Relaxed crystal structures

TiTaSe4 (P2/m), relaxed in optB86b-vdW:
{"group": "P2/m", "cell": {"a": 6.062, "b": 3.493, "c": 6.165, "beta": 89.88}, "sites": [["Ti", "1a", 0, 0, 0], ["Ta", "1e", 0.5, 0.5, 0], ["Se", "2m", 0.3303, 0, 0.737], ["Se", "2n", 0.1634, 0.5, 0.2574]]}

Ta2PdS6 (C2/m), relaxed in optB86b-vdW:
{"group": "C2/m", "cell": {"a": 11.88, "b": 3.264, "c": 9.985, "beta": 115.83}, "sites": [["Pd", "2a", 0, 0, 0], ["Ta", "4i", 0.3165, 0, 0.7075], ["S", "4i", 0.0108, 0, 0.2411], ["S", "4i", 0.2189, 0, 0.1274], ["S", "4i", 0.3404, 0, 0.4599]]}

Ta3Te2 (I4/mmm), relaxed in optB86b-vdW:
{"group": "I4/mmm", "cell": {"a": 3.479, "c": 18.442}, "sites": [["Ta", "2a", 0, 0, 0], ["Ta", "4e", 0, 0, 0.4199], ["Te", "4e", 0, 0, 0.1641]]}

HfTaSe (P4/nmm), relaxed in optB86b-vdW:
{"group": "P4/nmm", "origin": 2, "cell": {"a": 3.486, "c": 9.725}, "sites": [["Hf", "2c", 0.25, 0.25, 0.2539], ["Ta", "2c", 0.25, 0.25, 0.9266], ["Se", "2c", 0.25, 0.25, 0.6319]]}

HfTaSe (P4/nmm), relaxed in optB86b-vdW:
{"group": "P4/nmm", "origin": 2, "cell": {"a": 3.411, "c": 10.206}, "sites": [["Hf", "2c", 0.25, 0.25, 0.0834], ["Ta", "2c", 0.25, 0.25, 0.7452], ["Se", "2c", 0.25, 0.25, 0.37]]}

Ta2Se (P-3m1), relaxed in optB86b-vdW:
{"group": "P-3m1", "cell": {"a": 3.236, "c": 13.09}, "sites": [["Ta", "2d", "1/3", "2/3", 0.0793], ["Ta", "2c", 0, 0, 0.2446], ["Se", "2d", "1/3", "2/3", 0.3809]]}

Ta2Se (P4/nmm), relaxed in r2SCAN+rVV10:
{"group": "P4/nmm", "origin": 2, "cell": {"a": 3.367, "c": 9.995}, "sites": [["Ta", "2c", 0.25, 0.25, 0.0762], ["Ta", "2c", 0.25, 0.25, 0.7609], ["Se", "2c", 0.25, 0.25, 0.3603]]}
